Relaxed structures: P6/mmm HfB2(10-11) on P4/nmm AcOBr(001)

4 cells of HfB2(10-11) on 3 of AcOBr(001), with [1-210] along [110]; the film is strained by +3.3% and −3.1% in the plane and +0.3% along its normal. The learned potential PET-MAD placed the film on the substrate, for up to three pairs of terminations. DFT then relaxed up to 6 Å on each side of the interface, with the rest of the substrate held and the rest of the film rigid, and the same atoms of each slab alone.

The interface (18 Ac, 48 B, 18 Br, 24 Hf and 18 O atoms), relaxed in r2SCAN+rVV10:
126
Lattice="4.2947 4.2947 0 -8.5895 4.2947 0 0 0 48" pbc="T T F"
Br -6.449 4.301 6.968
Br -2.155 4.301 6.968
Br 2.14 4.301 6.968
Ac -4.292 2.153 8.525
Ac 0.003 2.153 8.525
Ac -4.292 6.448 8.525
O -2.142 2.152 9.752
O 2.153 2.152 9.752
O -8.581 4.298 9.753
O -4.287 4.298 9.753
O 0.008 4.298 9.753
O -2.141 6.447 9.752
Ac -6.438 4.298 10.996
Ac -2.143 4.298 10.996
Ac 2.152 4.298 10.996
Br -4.295 2.147 12.456
Br 0 2.147 12.456
Br -4.295 6.442 12.456
Br -6.442 4.295 14.477
Br -2.147 4.295 14.477
Br 2.147 4.295 14.477
Ac -4.295 2.147 15.968
Ac 0 2.147 15.968
Ac -4.295 6.442 15.968
O 0 0 17.215
O -2.147 2.147 17.215
O 2.147 2.147 17.215
O -4.295 4.295 17.215
O 0 4.295 17.215
O -2.147 6.442 17.215
Ac -6.442 4.295 18.462
Ac -2.147 4.295 18.462
Ac 2.147 4.295 18.462
Br -4.295 2.147 19.953
Br 0 2.147 19.953
Br -4.295 6.442 19.953
Br -6.442 4.295 21.974
Br -2.147 4.295 21.974
Br 2.147 4.295 21.974
Ac 0.002 2.144 23.445
Ac -4.275 6.422 23.435
Ac -4.295 2.147 23.451
O -6.414 6.417 24.631
O -4.27 8.56 24.63
O -2.161 2.161 24.674
O -4.28 4.283 24.749
O -0.015 4.307 24.674
O -2.136 6.427 24.75
Ac -6.448 4.3 25.922
Ac 2.162 4.28 25.887
Ac -2.131 4.278 25.964
Br 0.055 2.088 27.196
Br 0.154 6.288 27.535
Br -4.456 6.606 27.463
B -1.215 1.2 30.102
B -5.547 3.397 30.122
B 0.95 3.355 30.102
B -3.33 5.474 30.089
Hf -3.106 3.099 30.319
Hf -7.407 5.26 30.346
Hf -0.957 5.254 30.318
Hf -5.246 7.39 30.293
B -0.589 2.735 30.587
B -4.886 4.883 30.61
B 1.568 4.873 30.645
B -2.735 7.03 30.613
B -1.429 3.576 32.083
B -5.722 5.732 32.093
B 0.721 5.72 32.096
B -3.586 7.869 32.092
Hf -1.101 1.1 32.504
Hf 1.045 3.248 32.504
Hf -5.4 3.251 32.501
Hf -3.246 5.393 32.498
B -2.914 2.912 32.792
B -7.209 5.06 32.797
B -0.765 5.059 32.792
B -5.061 7.207 32.801
B 0.582 1.565 34.265
B -3.713 3.713 34.262
B 2.729 3.713 34.264
B -1.566 5.861 34.262
Hf -1.238 3.386 34.611
Hf -5.534 5.535 34.608
Hf 0.905 5.538 34.604
Hf -3.388 7.682 34.607
B -0.896 0.895 34.966
B -5.191 3.042 34.966
B 1.251 3.043 34.966
B -3.043 5.19 34.966
B -1.713 1.712 36.402
B -6.008 3.86 36.402
B 0.434 3.86 36.402
B -3.86 6.007 36.402
Hf 0.784 1.365 36.748
Hf -3.511 3.512 36.748
Hf 2.932 3.512 36.748
Hf -1.363 5.66 36.748
B -1.032 3.179 37.098
B -5.327 5.326 37.098
B 1.115 5.326 37.098
B -3.179 7.474 37.098
B -1.838 3.984 38.552
B -6.132 6.131 38.552
B 0.31 6.131 38.552
B -3.985 8.278 38.552
Hf -1.505 1.505 38.857
Hf -5.8 3.652 38.857
Hf 0.642 3.652 38.857
Hf -3.652 5.8 38.857
B 0.97 1.177 39.233
B -3.324 3.324 39.233
B 3.118 3.324 39.233
B -1.177 5.472 39.233
B 0.133 2.013 40.777
B -4.161 4.16 40.777
B 2.281 4.16 40.777
B -2.014 6.308 40.777
Hf -1.671 3.821 40.99
Hf -5.965 5.968 40.99
Hf 0.477 5.968 40.99
Hf -3.818 8.116 40.99
B -1.399 1.397 41.243
B -5.693 3.544 41.243
B 0.749 3.545 41.243
B -3.546 5.692 41.243

The strained slab of P6/mmm HfB2(10-11) alone (48 B and 24 Hf atoms), relaxed in r2SCAN+rVV10:
72
Lattice="4.2947 4.2947 0 -8.5895 4.2947 0 0 0 25.6" pbc="T T F"
B -1.155 1.146 7.194
B -5.449 3.294 7.194
B 0.993 3.294 7.194
B -3.302 5.441 7.194
Hf -3.055 3.049 7.459
Hf -7.35 5.196 7.459
Hf -0.908 5.196 7.459
Hf -5.203 7.343 7.459
B -0.537 2.68 7.7
B -4.832 4.827 7.7
B 1.61 4.827 7.7
B -2.685 6.975 7.7
B -1.383 3.525 9.211
B -5.678 5.672 9.211
B 0.764 5.672 9.211
B -3.53 7.819 9.211
Hf -1.055 1.049 9.613
Hf -5.35 3.196 9.613
Hf 1.092 3.196 9.613
Hf -3.203 5.343 9.613
B -2.867 2.861 9.915
B -7.162 5.008 9.915
B -0.72 5.008 9.915
B -5.014 7.156 9.915
B 0.627 1.516 11.382
B -3.668 3.663 11.382
B 2.774 3.663 11.382
B -1.52 5.81 11.382
Hf -1.193 3.337 11.723
Hf -5.488 5.484 11.723
Hf 0.955 5.484 11.723
Hf -3.34 7.631 11.723
B -0.85 0.846 12.084
B -5.145 2.993 12.084
B 1.297 2.993 12.084
B -2.998 5.141 12.084
B -1.668 1.663 13.521
B -5.962 3.81 13.521
B 0.48 3.81 13.521
B -3.815 5.958 13.521
Hf 0.83 1.315 13.866
Hf -3.465 3.463 13.866
Hf 2.977 3.463 13.866
Hf -1.318 5.61 13.866
B -0.986 3.13 14.216
B -5.281 5.277 14.216
B 1.161 5.277 14.216
B -3.134 7.424 14.216
B -1.792 3.934 15.67
B -6.087 6.082 15.67
B 0.355 6.082 15.67
B -3.939 8.229 15.67
Hf -1.459 1.456 15.975
Hf -5.754 3.603 15.975
Hf 0.688 3.603 15.975
Hf -3.607 5.75 15.975
B 1.016 1.128 16.352
B -3.279 3.275 16.352
B 3.163 3.275 16.352
B -1.131 5.422 16.352
B 0.179 1.964 17.896
B -4.116 4.111 17.896
B 2.326 4.111 17.896
B -1.968 6.258 17.896
Hf -1.625 3.772 18.109
Hf -5.92 5.919 18.109
Hf 0.522 5.919 18.109
Hf -3.772 8.066 18.109
B -1.353 1.348 18.362
B -5.648 3.495 18.362
B 0.794 3.495 18.362
B -3.5 5.643 18.362
